Relaxed surfaces of YPd4Ga3 (P63/mmc)

Miller indices refer to the conventional cell with roughly a = 4.3 Å, c = 15.9 Å. A slab's termination, or an adsorbate's site, needn't be the most stable one. Unless it was free, the lattice is the bulk crystal's, which may come from another functional.

A (0001) slab (12 Ga, 16 Pd and 4 Y atoms), relaxed in r2SCAN with the first 16 atoms held:
32
Lattice="4.3409 0 0 0 7.5186 0 0 0 31.5217" pbc="T T F"
Y 0 2.506 12.554
Y 2.17 6.265 12.554
Pd 0 0 14.096
Pd 2.17 3.759 14.096
Ga 2.17 1.253 14.7
Ga 0 5.012 14.7
Pd 0 2.506 15.761
Pd 2.17 6.265 15.761
Ga 0 0 16.609
Ga 2.17 3.759 16.609
Pd 2.17 1.253 17.458
Pd 0 5.012 17.458
Ga 0 2.506 18.519
Ga 2.17 6.265 18.519
Pd 0 0 19.123
Pd 2.17 3.759 19.123
Pd 2.17 1.227 8.116
Ga 0 7.48 8.432
Ga 2.17 3.729 8.505
Pd 2.17 6.2 9.414
Pd 0 2.534 9.476
Ga 0 5.013 10.254
Ga 2.17 1.251 10.568
Pd 2.17 3.786 11.047
Pd 0 7.486 11.036
Y 0 5.052 20.618
Y 2.17 1.21 20.719
Pd 2.17 3.72 22.151
Pd 0 0.041 22.29
Ga 0 2.516 22.692
Ga 2.17 6.278 22.932
Pd 0 4.989 23.365

A (0001) slab (6 Ga, 8 Pd and 2 Y atoms), relaxed in r2SCAN with the first 6 atoms held:
16
Lattice="4.3409 0 0 -2.1704 3.7593 0 0 0 30.461" pbc="T T F"
Y 0 2.506 12.554
Pd 0 0 14.096
Ga 2.17 1.253 14.7
Pd 0 2.506 15.761
Ga 0 0 16.609
Pd 2.17 1.253 17.458
Pd 2.17 1.253 8.061
Ga 0 0 8.354
Pd 0 2.506 9.439
Ga 2.17 1.253 10.516
Pd 0 0 11.005
Ga 0 2.506 18.561
Pd 0 0 19.1
Y 2.17 1.253 20.653
Pd 0 0 22.227
Ga 0 2.506 22.602

A (10-16) slab (30 Ga, 40 Pd and 10 Y atoms), relaxed in r2SCAN:
80
Lattice="4.3409 0 0 0 27.7832 0 0 0 26.8327" pbc="T T F"
Ga 0 27.009 7.896
Pd 0 24.415 8.535
Y 2.17 1.567 8.675
Pd 2.17 26.266 8.831
Ga 2.17 4.861 8.915
Ga 2.17 7.8 8.913
Ga 0 21.677 8.976
Ga 2.17 10.871 9.089
Pd 0 12.202 9.12
Pd 0 3.506 9.214
Pd 0 9.292 9.197
Pd 2.17 17.207 9.182
Pd 0 6.39 9.253
Y 2.17 14.246 9.458
Ga 2.17 23.746 9.631
Pd 0 19.287 9.915
Ga 0 16.577 10.24
Pd 2.17 21.23 10.432
Y 0 26.1 10.849
Ga 0 1.654 11.003
Pd 2.17 9.198 11.132
Ga 2.17 18.688 11.132
Pd 0 23.126 11.074
Pd 2.17 0.291 11.294
Pd 2.17 3.234 11.308
Ga 0 4.752 11.346
Pd 2.17 6.215 11.326
Pd 0 14.185 11.332
Ga 0 7.858 11.369
Y 0 11.163 11.608
Pd 2.17 16.117 11.99
Ga 0 20.739 12.042
Ga 2.17 13.481 12.6
Pd 0 18.063 12.66
Y 2.17 23.001 12.98
Ga 2.17 26.329 13.231
Pd 2.17 20.043 13.253
Pd 0 0.203 13.369
Ga 2.17 1.684 13.416
Pd 0 6.224 13.356
Ga 0 15.575 13.416
Pd 0 3.164 13.464
Pd 0 24.927 13.477
Ga 2.17 4.821 13.602
Pd 2.17 11.108 13.58
Y 2.17 8.15 13.853
Pd 0 13.087 14.173
Ga 2.17 17.67 14.233
Ga 0 10.412 14.79
Pd 2.17 15.033 14.842
Y 0 19.988 15.224
Pd 2.17 0.133 15.524
Pd 2.17 3.076 15.539
Pd 0 16.965 15.501
Ga 0 23.292 15.463
Pd 2.17 24.935 15.507
Ga 0 26.399 15.487
Ga 2.17 12.463 15.701
Pd 2.17 21.953 15.7
Ga 0 1.713 15.83
Pd 0 8.024 15.758
Y 0 5.05 15.983
Pd 2.17 9.921 16.4
Ga 0 14.573 16.593
Pd 0 11.864 16.918
Ga 2.17 7.404 17.202
Y 2.17 16.904 17.375
Pd 0 21.858 17.635
Pd 0 24.761 17.58
Pd 0 27.645 17.618
Pd 2.17 13.943 17.651
Pd 0 18.949 17.713
Ga 2.17 20.28 17.744
Ga 0 9.474 17.856
Ga 2.17 23.35 17.919
Ga 2.17 26.289 17.917
Pd 2.17 4.885 18.001
Y 2.17 1.8 18.158
Pd 0 6.736 18.298
Ga 0 4.142 18.937

A (11-20) slab (30 Ga, 40 Pd and 10 Y atoms), relaxed in r2SCAN:
80
Lattice="7.5186 0 0 0 16.2217 0 0 0 23.9817" pbc="T T F"
Ga 0 0 7.563
Pd 7.472 2.523 7.649
Y 2.462 4.055 7.628
Pd 7.472 5.587 7.649
Ga 0 8.111 7.563
Pd 0.047 10.634 7.649
Y 5.057 12.166 7.628
Pd 0.047 13.698 7.649
Ga 4.995 1.698 7.672
Ga 4.995 6.413 7.672
Ga 2.523 9.809 7.672
Ga 2.523 14.523 7.672
Pd 2.487 0.892 7.825
Pd 2.487 7.219 7.825
Pd 5.032 9.002 7.825
Pd 5.032 15.33 7.825
Y 6.245 4.055 9.727
Y 1.273 12.166 9.727
Ga 1.182 1.923 9.77
Pd 3.718 2.566 9.803
Pd 3.718 5.545 9.803
Ga 1.182 6.188 9.77
Ga 6.337 10.034 9.77
Pd 3.8 10.677 9.803
Pd 3.8 13.656 9.803
Ga 6.337 14.299 9.77
Ga 3.759 0 9.902
Ga 3.759 8.111 9.902
Pd 6.226 0.862 9.969
Pd 6.226 7.249 9.969
Pd 1.292 8.973 9.969
Pd 1.292 15.36 9.969
Ga 0 0 11.991
Pd 2.513 0.96 11.991
Ga 4.985 2.019 11.991
Pd 7.509 2.541 11.991
Y 2.461 4.055 11.991
Pd 7.509 5.57 11.991
Ga 4.985 6.091 11.991
Pd 2.513 7.151 11.991
Ga 0 8.111 11.991
Pd 5.006 9.071 11.991
Ga 2.534 10.13 11.991
Pd 0.009 10.652 11.991
Y 5.058 12.166 11.991
Pd 0.009 13.68 11.991
Ga 2.534 14.202 11.991
Pd 5.006 15.262 11.991
Pd 6.226 0.862 14.013
Pd 6.226 7.249 14.013
Pd 1.292 8.973 14.013
Pd 1.292 15.36 14.013
Ga 3.759 0 14.08
Ga 3.759 8.111 14.08
Ga 1.182 1.923 14.211
Pd 3.718 2.566 14.178
Pd 3.718 5.545 14.178
Ga 1.182 6.188 14.211
Ga 6.337 10.034 14.211
Pd 3.8 10.677 14.178
Pd 3.8 13.656 14.178
Ga 6.337 14.299 14.211
Y 6.245 4.055 14.255
Y 1.273 12.166 14.255
Pd 2.487 0.892 16.157
Pd 2.487 7.219 16.157
Pd 5.032 9.002 16.157
Pd 5.032 15.33 16.157
Ga 4.995 1.698 16.309
Pd 7.472 2.523 16.333
Pd 7.472 5.587 16.333
Ga 4.995 6.413 16.309
Ga 2.523 9.809 16.309
Pd 0.047 10.634 16.333
Pd 0.047 13.698 16.333
Ga 2.523 14.523 16.309
Ga 0 0 16.419
Y 2.462 4.055 16.354
Ga 0 8.111 16.419
Y 5.057 12.166 16.354

A (10-15) slab (30 Ga, 40 Pd and 10 Y atoms), relaxed in r2SCAN with the first 26 atoms held:
80
Lattice="4.3409 0 0 2.1704 24.8284 0 0 0 27.0275" pbc="T T F"
Y 2.17 1.701 11.539
Ga 2.17 5 11.526
Pd 4.341 6.642 11.511
Pd 2.17 21.588 11.567
Pd 4.341 3.657 11.887
Ga 4.341 16.94 11.936
Pd 4.341 23.625 12.009
Ga 2.17 19.136 12.562
Pd 4.341 14.648 13.116
Pd 2.17 9.787 13.237
Ga 4.341 21.333 13.189
Pd 2.17 6.802 13.614
Ga 4.341 8.444 13.598
Y 4.341 11.744 13.586
Pd 2.17 16.685 13.557
Ga 4.341 5.299 13.79
Ga 4.341 2.154 13.982
Pd 2.17 3.796 13.967
Pd 4.341 18.742 14.023
Y 2.17 23.683 13.995
Pd 2.17 0.811 14.344
Ga 2.17 14.094 14.392
Pd 2.17 20.779 14.465
Ga 4.341 16.29 15.018
Pd 2.17 11.802 15.572
Ga 2.17 18.487 15.645
Ga 2.17 24.628 7.852
Pd 4.341 20.343 8.234
Ga 2.17 2.546 8.538
Ga 4.341 14.049 8.627
Pd 2.17 15.37 8.562
Ga 4.341 10.984 8.712
Y 4.341 17.435 8.732
Pd 2.17 22.355 8.795
Pd 2.17 12.481 8.866
Ga 4.341 8.023 9.003
Y 4.341 4.746 9.118
Pd 2.17 9.59 9.173
Pd 4.341 24.52 9.205
Ga 2.17 19.759 9.313
Pd 4.341 1.701 9.459
Pd 2.17 6.689 9.453
Ga 4.341 22.004 10.06
Pd 2.17 17.535 10.627
Ga 2.17 24.188 10.741
Pd 4.341 12.579 10.807
Ga 2.17 11.267 11.144
Y 2.17 14.568 11.146
Pd 4.341 19.541 11.146
Pd 4.341 9.633 11.228
Ga 2.17 8.163 11.387
Pd 4.341 6.896 15.741
Pd 4.341 13.841 15.938
Y 2.17 8.896 16.011
Pd 4.341 3.96 16.063
Ga 2.17 2.436 16.218
Ga 2.17 5.569 16.197
Pd 4.341 0.964 16.345
Y 4.341 20.848 16.441
Ga 4.341 24.155 16.439
Pd 2.17 15.875 16.451
Pd 2.17 22.842 16.772
Ga 4.341 11.261 16.985
Pd 4.341 17.876 16.956
Ga 2.17 13.38 17.531
Pd 4.341 8.912 18.052
Pd 2.17 3.902 18.182
Pd 2.17 10.8 18.283
Ga 4.341 15.615 18.26
Pd 2.17 0.996 18.414
Y 4.341 5.896 18.502
Ga 4.341 2.565 18.59
Pd 4.341 22.929 18.714
Pd 4.341 13.059 18.777
Y 2.17 17.974 18.844
Ga 2.17 24.429 18.872
Pd 4.341 20.038 19.018
Ga 2.17 21.368 18.955
Ga 2.17 8.241 19.053
Pd 2.17 15.055 19.337
